Relaxed point defects in Si33C31 (P-43m)

Each is one defect in a periodic cell, named by the atoms that it adds and removes. Nearby atoms may have rearranged, and its site needn't be the most stable one. Unless it was free, the lattice is the bulk crystal's, which may come from another functional.

One Si vacancy (C62Si65, net moment 0.5 μB), relaxed in r2SCAN:
127
Lattice="-8.7825 -8.7825 0 0 8.7825 8.7825 -8.7825 0 -8.7825" pbc="T T T"
Si -14.269 -5.486 -7.678
Si -12.084 -3.301 -7.678
Si -16.425 -7.642 -7.642
Si -9.927 -1.144 -7.647
C -13.179 -6.588 -6.588
C -15.371 -4.396 -6.588
C -10.982 -4.392 -6.588
C -13.174 -2.2 -6.588
Si -14.269 -7.678 -5.486
Si -16.461 -5.486 -5.486
Si -12.079 -5.491 -5.491
Si -14.273 -3.297 -5.491
Si -9.892 -3.301 -5.488
Si -12.083 -1.11 -5.488
Si -7.686 -1.102 -5.484
Si -9.884 1.096 -5.484
C -15.371 -6.588 -4.396
C -10.982 -6.588 -4.392
C -13.176 -4.394 -4.394
C -8.787 -4.394 -4.394
C -15.371 -2.2 -4.392
C -10.982 -2.2 -4.397
C -8.785 -0.003 -4.396
Si -12.084 -7.678 -3.301
Si -14.273 -5.491 -3.297
Si -9.892 -5.488 -3.301
Si -16.461 -3.301 -3.301
Si -12.079 -3.297 -3.297
Si -7.688 -3.319 -3.319
Si -14.27 -1.11 -3.301
Si -9.885 -1.102 -3.301
Si -5.47 -1.101 -3.319
Si -12.101 1.094 -3.319
Si -7.686 1.096 -3.301
Si -9.883 3.312 -3.319
C -13.174 -6.588 -2.2
C -15.371 -4.392 -2.2
C -10.982 -4.397 -2.2
C -13.179 -2.2 -2.2
C -8.786 -2.249 -2.249
C -11.031 -0.003 -2.249
C -6.54 -0.003 -2.249
C -8.785 2.243 -2.249
Si -7.542 -1.247 -1.247
Si -10.029 1.241 -1.247
Si -9.927 -7.647 -1.144
Si -12.083 -5.488 -1.11
Si -7.686 -5.484 -1.102
Si -14.27 -3.301 -1.11
Si -9.885 -3.301 -1.102
Si -5.47 -3.319 -1.101
Si -16.429 -1.144 -1.144
Si -12.083 -1.102 -1.102
Si -3.305 -1.103 -1.103
Si -14.267 1.096 -1.102
Si -5.488 1.096 -1.102
Si -12.101 3.312 -1.101
Si -7.686 3.295 -1.102
Si -9.885 5.477 -1.103
C -8.785 -4.396 -0.003
C -11.031 -2.249 -0.003
C -6.54 -2.249 -0.003
C -13.178 -0.003 -0.003
Si -8.786 -0.003 -0.003
C -4.393 -0.003 -0.003
C -11.031 2.243 -0.003
C -6.54 2.243 -0.003
C -2.199 2.193 0.006
C -8.785 4.389 -0.003
C -4.394 4.388 -0.004
C -6.59 6.584 0.006
Si -9.884 -5.484 1.096
Si -12.101 -3.319 1.094
Si -7.686 -3.301 1.096
Si -14.267 -1.102 1.096
Si -5.488 -1.102 1.096
Si -12.083 1.096 1.096
Si -3.304 1.096 1.096
Si -9.885 3.295 1.096
Si -5.47 3.313 1.094
Si -7.686 5.478 1.096
Si -10.029 -1.247 1.241
Si -7.542 1.241 1.241
C -8.785 -2.249 2.243
C -11.031 -0.003 2.243
C -6.54 -0.003 2.243
C -2.199 0.006 2.193
C -8.786 2.243 2.243
C -4.39 2.196 2.196
C -0.011 2.195 2.195
C -6.587 4.392 2.196
C -2.202 4.384 2.196
C -8.777 6.584 2.193
C -4.399 6.581 2.196
C -6.588 8.771 2.195
Si -9.883 -3.319 3.312
Si -12.101 -1.101 3.312
Si -7.686 -1.102 3.295
Si -9.885 1.096 3.295
Si -5.47 1.094 3.313
Si -7.688 3.313 3.313
Si -3.297 3.291 3.291
Si -5.492 5.486 3.291
C -8.785 -0.003 4.389
C -4.394 -0.004 4.388
C -6.587 2.196 4.392
C -2.202 2.196 4.384
C -4.395 4.388 4.388
C -0.002 4.388 4.388
C -6.587 6.581 4.384
C -2.202 6.58 4.392
C -4.394 8.781 4.388
Si -9.885 -1.103 5.477
Si -7.686 1.096 5.478
Si -5.492 3.291 5.486
Si -3.297 5.485 5.485
C -6.59 0.006 6.584
C -8.777 2.193 6.584
C -4.399 2.196 6.581
C -6.587 4.384 6.581
C -2.202 4.392 6.58
C -4.391 6.58 6.58
C -0.013 6.582 6.582
C -2.2 8.77 6.582
C -6.588 2.195 8.771
C -4.394 4.388 8.781
C -2.2 6.582 8.77
